Relaxed surfaces of W2C (P-31m)

Miller indices refer to the conventional cell with roughly a = 5.3 Å, c = 4.8 Å. A slab's termination, or an adsorbate's site, needn't be the most stable one. Unless it was free, the lattice is the bulk crystal's, which may come from another functional.

A (11-21) slab with Cl added as an adsorbate (C24ClW48), relaxed in RPBE with the first 37 atoms held:
73
Lattice="7.1186 0 0 -2.5606 14.005 0 0 0 23.9675" pbc="T T F"
C 7.101 0.012 6.339
C 2.305 6.027 7.048
C -0.944 10.618 7.006
C 1.01 13.009 7.029
C 0.324 3.689 7.067
W -1.137 12.787 7.185
W 3.247 1.065 7.342
W 5.364 3.662 7.322
W 0.143 5.839 7.313
W 1.973 8.063 7.308
W 4.105 10.563 7.319
W 0.602 1.593 7.425
W 3.108 13.114 7.419
W 4.397 6.141 7.519
W -0.68 8.556 7.512
W 1.072 10.951 7.519
W 2.35 3.991 7.553
C 3.864 2.728 8.404
C 2.576 9.707 8.411
W -1.104 10.823 9.349
W 5.303 1.511 9.442
W 0.171 3.806 9.392
W 2.113 6.151 9.395
W 4.03 8.511 9.418
W 0.844 13.149 9.351
C 0.323 1.68 9.5
C 4.247 6.38 9.531
C -0.952 8.682 9.521
C 2.962 13.379 9.494
W -2.045 13.569 9.728
W 2.437 1.983 9.808
W 4.318 4.246 9.805
W -0.755 6.567 9.781
W 1.157 8.976 9.791
W 3.06 11.254 9.79
C -0.619 12.389 10.709
C 0.67 5.373 10.758
W 0.16 1.791 11.658
W 2.094 4.19 11.738
W 4.106 6.514 11.67
W -1.099 8.781 11.676
W 0.809 11.198 11.694
W 2.849 13.521 11.664
C 1.008 9.082 11.944
C 2.927 11.386 11.926
C 2.282 2.071 11.958
C 4.211 4.386 11.972
W 4.421 2.251 12.055
W -0.795 4.614 12.115
W 1.158 6.938 12.118
W 3.144 9.255 12.052
W -2.061 11.618 12.071
W -0.122 13.961 12.074
C 5.878 1.02 13.075
C 4.595 8.055 13.055
W -1.017 6.814 13.949
W 2.771 11.629 13.941
W -2.265 13.741 13.87
W 1.974 2.178 14.03
W 4.05 4.675 14.039
W 0.746 9.203 13.953
W 4.384 0.103 14.219
W 6.466 2.676 14.198
W 3.069 7.197 14.152
W 5.211 9.691 14.159
W -0.064 11.923 14.15
W 1.177 4.967 14.276
C 2.302 0.068 14.386
C 6.153 4.755 14.43
C 4.88 11.719 14.41
C 1.001 7.138 14.461
C 2.649 3.728 15.11
Cl 5.275 1.53 16.125

A (11-21) slab with Cl added as an adsorbate (C24ClW48), relaxed in RPBE with the first 37 atoms held:
73
Lattice="7.1186 0 0 -2.5606 14.005 0 0 0 23.9675" pbc="T T F"
C 7.101 0.012 6.339
C 2.305 6.027 7.048
C -0.944 10.618 7.006
C 1.01 13.009 7.029
C 0.324 3.689 7.067
W -1.137 12.787 7.185
W 3.247 1.065 7.342
W 5.364 3.662 7.322
W 0.143 5.839 7.313
W 1.973 8.063 7.308
W 4.105 10.563 7.319
W 0.602 1.593 7.425
W 3.108 13.114 7.419
W 4.397 6.141 7.519
W -0.68 8.556 7.512
W 1.072 10.951 7.519
W 2.35 3.991 7.553
C 3.864 2.728 8.404
C 2.576 9.707 8.411
W -1.104 10.823 9.349
W 5.303 1.511 9.442
W 0.171 3.806 9.392
W 2.113 6.151 9.395
W 4.03 8.511 9.418
W 0.844 13.149 9.351
C 0.323 1.68 9.5
C 4.247 6.38 9.531
C -0.952 8.682 9.521
C 2.962 13.379 9.494
W -2.045 13.569 9.728
W 2.437 1.983 9.808
W 4.318 4.246 9.805
W -0.755 6.567 9.781
W 1.157 8.976 9.791
W 3.06 11.254 9.79
C -0.619 12.389 10.709
C 0.67 5.373 10.758
W 0.171 1.777 11.659
W 2.1 4.196 11.741
W 4.105 6.517 11.682
W -1.107 8.789 11.68
W 0.809 11.194 11.679
W 2.849 13.516 11.659
C 1.011 9.073 11.932
C 2.928 11.38 11.929
C 2.286 2.077 11.966
W 4.424 2.248 12.031
C 4.213 4.386 11.967
W -0.791 4.617 12.111
W 1.166 6.947 12.108
W 3.148 9.255 12.086
W -2.067 11.61 12.068
W -0.121 13.955 12.073
C 5.863 1.026 13.061
C 4.617 8.049 13.077
W -0.977 6.784 13.907
W 0.696 9.223 13.931
W 2.749 11.647 13.932
W -2.303 13.771 13.914
W 2.005 2.161 14.042
W 4.061 4.667 14.045
W 4.357 0.107 14.148
W 6.487 2.679 14.131
W -0.102 11.919 14.146
W 3.107 7.198 14.221
W 5.188 9.688 14.235
W 1.21 4.966 14.276
C 2.283 0.066 14.404
C 6.177 4.739 14.425
C 1.023 7.142 14.422
C 4.856 11.735 14.4
C 2.657 3.728 15.123
Cl 3.923 8.607 16.162
